Relaxed surfaces of VS3 (Pnnm)

Miller indices refer to the conventional cell with roughly a = 4.9 Å, b = 5.7 Å, c = 10.3 Å. A slab's termination, or an adsorbate's site, needn't be the most stable one. Unless it was free, the lattice is the bulk crystal's, which may come from another functional.

A (101) slab (36 S and 12 V atoms), relaxed in r2SCAN:
48
Lattice="5.9152 0 0 0 11.6839 0 0 0 26.3134" pbc="T T F"
S 0.511 3.286 7.357
S 2.445 9.128 7.357
S 3.62 1.675 7.468
S 5.252 7.517 7.468
V 5.729 1.534 8.343
V 3.143 7.376 8.343
S 2.174 0.663 8.544
S 0.783 6.505 8.544
S 3.661 5.031 8.729
S 5.211 10.873 8.729
V 0.061 4.489 9.435
V 2.895 10.331 9.436
S 2.359 4.318 10.204
S 0.597 10.16 10.204
S 5.235 2.295 10.371
S 3.636 8.137 10.371
S 5.298 5.358 11.589
S 3.574 11.2 11.589
S 0.654 1.548 11.814
S 2.302 7.39 11.814
V 2.99 5.093 12.362
V 5.882 10.935 12.362
S 0.695 4.694 13.057
S 2.262 10.536 13.057
S 3.653 2.99 13.257
S 5.219 8.832 13.257
V 0.032 2.591 13.952
V 2.924 8.433 13.952
S 5.26 0.294 14.5
S 3.612 6.136 14.5
S 2.341 2.326 14.724
S 0.616 8.168 14.724
S 2.278 5.389 15.943
S 0.679 11.231 15.942
S 5.317 3.366 16.109
S 3.555 9.208 16.109
V 3.019 3.195 16.878
V 5.853 9.037 16.878
S 0.703 2.653 17.584
S 2.253 8.495 17.584
S 3.741 1.179 17.769
S 5.131 7.021 17.769
V 0.185 0.308 17.97
V 2.771 6.15 17.97
S 2.294 0.167 18.846
S 0.662 6.009 18.846
S 3.469 4.398 18.956
S 5.403 10.24 18.956

A (111) slab (48 S and 16 V atoms), relaxed in r2SCAN:
64
Lattice="7.615 0 0 3.0201 11.2868 0 0 0 28.3177" pbc="T T F"
S 3.711 11.057 7.369
S 7.916 4.689 7.585
S 3.027 7.396 7.652
S 8.793 8.247 7.81
S 6.012 5.247 7.892
S 2.863 2.68 8.009
V 1.684 1.09 8.792
V 9.924 9.921 8.777
S 3.166 6.027 9.242
S 5.904 8.185 9.204
V 1.604 4.229 9.418
S 5.476 0.026 9.515
S 7.703 2.32 9.806
V 5.446 5.922 10.062
S 2.703 0.055 10.305
S 3.124 9.289 10.686
S 7.694 5.476 10.754
S 4.918 3.862 11.112
V 5.426 8.962 11.112
S 2.88 3.678 11.443
V 9.287 10.823 11.714
S 7.587 1.588 11.75
S 7.669 8.972 11.96
S 4.97 6.999 12.273
S 7.712 4.847 12.73
S 2.917 6.859 12.711
V 6.141 3.042 13.046
S 4.792 1.018 13.161
S 4.93 10.298 13.295
V 2.359 4.65 13.557
S 2.906 10.156 13.72
S 7.729 8.498 13.979
S 4.611 4.246 14.335
S 1.819 2.588 14.594
V 2.366 8.095 14.757
S 7.41 2.446 15.019
S 4.528 0.439 15.153
V 6.199 9.702 15.269
S 1.807 5.886 15.603
S 4.627 7.898 15.584
S 7.369 5.745 16.041
S 4.671 3.773 16.354
V 3.053 1.922 16.6
S 4.753 11.157 16.564
S 9.46 9.066 16.871
V 6.914 3.782 17.202
S 7.422 8.883 17.202
S 1.601 3.456 17.628
S 4.645 7.269 17.561
S 6.617 1.403 18.009
V 6.894 6.822 18.252
S 4.637 10.424 18.508
S 3.843 1.432 18.799
V 3.121 8.515 18.896
S 6.436 4.56 19.11
S 9.174 6.717 19.073
V 7.635 0.367 19.522
V 2.416 2.824 19.536
S 9.477 10.063 20.306
S 6.328 7.497 20.423
S 3.548 4.497 20.503
S 1.698 5.348 20.663
S 4.424 8.056 20.73
S 1.014 1.688 20.945

A (100) slab (36 S and 12 V atoms), relaxed in r2SCAN:
48
Lattice="5.9152 0 0 0 10.6543 0 0 0 29.6378" pbc="T T F"
S 2.366 10.564 7.428
S 5.17 1.784 8.112
S 5.168 8.847 8.1
V 3.076 1.51 8.962
V 3.089 9.202 8.958
S 0.692 2.009 9.587
S 0.475 5.296 9.647
S 0.705 8.595 9.559
S 3.591 7.274 10.344
S 3.617 3.431 10.366
S 3.713 10.641 10.581
V 0.044 3.797 11.083
V 5.907 7.068 11.207
S 2.289 3.488 11.979
S 2.28 7.241 11.973
S 2.317 0.014 12.145
S 5.241 1.913 12.78
S 5.264 5.315 12.794
S 5.24 8.716 12.809
V 2.944 1.836 13.627
V 2.942 8.82 13.625
S 0.646 1.954 14.373
S 0.647 8.771 14.406
S 0.6 5.338 14.482
S 3.605 7.211 15.232
S 3.557 10.644 15.156
S 3.604 3.373 15.265
V 5.901 3.491 16.011
V 5.9 7.161 16.013
S 2.306 0.012 16.844
S 2.282 7.266 16.829
S 2.283 3.414 16.857
S 5.275 5.313 17.493
S 5.247 1.84 17.659
S 5.238 8.74 17.665
V 2.949 8.914 18.431
V 3.001 1.53 18.554
S 0.756 5.341 19.057
S 0.659 1.896 19.272
S 0.633 8.707 19.293
S 3.433 0.031 19.991
S 3.65 3.319 20.05
S 3.662 7.386 20.079
V 0.118 3.817 20.676
V 0.131 6.779 20.68
S 2.213 3.543 21.526
S 2.21 7.134 21.538
S 5.323 5.417 22.21

A (102) slab (36 S and 12 V atoms), relaxed in r2SCAN:
48
Lattice="5.9152 0 0 0 14.3356 0 0 0 25.4061" pbc="T T F"
S 3.004 9.419 7.095
S 3.695 0.102 7.405
S 2.15 13.089 7.788
S 0.56 1.678 7.971
S 5.222 11.716 7.98
V 5.726 14.045 8.303
V 2.92 10.972 8.407
S 0.622 10.575 9.132
S 5.245 5.563 9.229
S 2.394 7.173 9.75
S 3.651 2.824 9.795
S 0.773 4.321 10.041
V 3.146 5.207 10.04
V 0.064 2.115 10.307
S 5.245 14.08 10.484
S 3.606 10.894 10.667
S 2.361 1.699 10.993
V 5.902 10.492 11.395
S 5.231 8.24 11.599
S 0.61 12.882 11.654
S 2.269 9.856 11.876
V 2.929 7.601 12.107
S 3.698 5.267 12.186
S 5.295 2.263 12.619
S 0.62 7.142 12.79
S 2.216 4.139 13.223
V 2.986 1.804 13.302
S 3.645 13.885 13.533
S 0.683 1.166 13.81
S 5.304 10.859 13.754
V 0.012 13.249 14.013
S 3.553 7.706 14.416
S 2.308 12.846 14.742
S 0.669 9.661 14.925
V 5.851 7.29 15.102
V 2.768 4.199 15.369
S 5.141 5.085 15.368
S 2.263 6.581 15.614
S 3.52 2.232 15.659
S 0.67 3.842 16.181
S 5.292 13.166 16.276
V 2.994 12.77 17.002
V 0.188 9.696 17.106
S 5.354 7.728 17.438
S 0.692 12.025 17.428
S 3.764 10.652 17.622
S 2.219 9.303 18.004
S 2.909 14.324 18.312
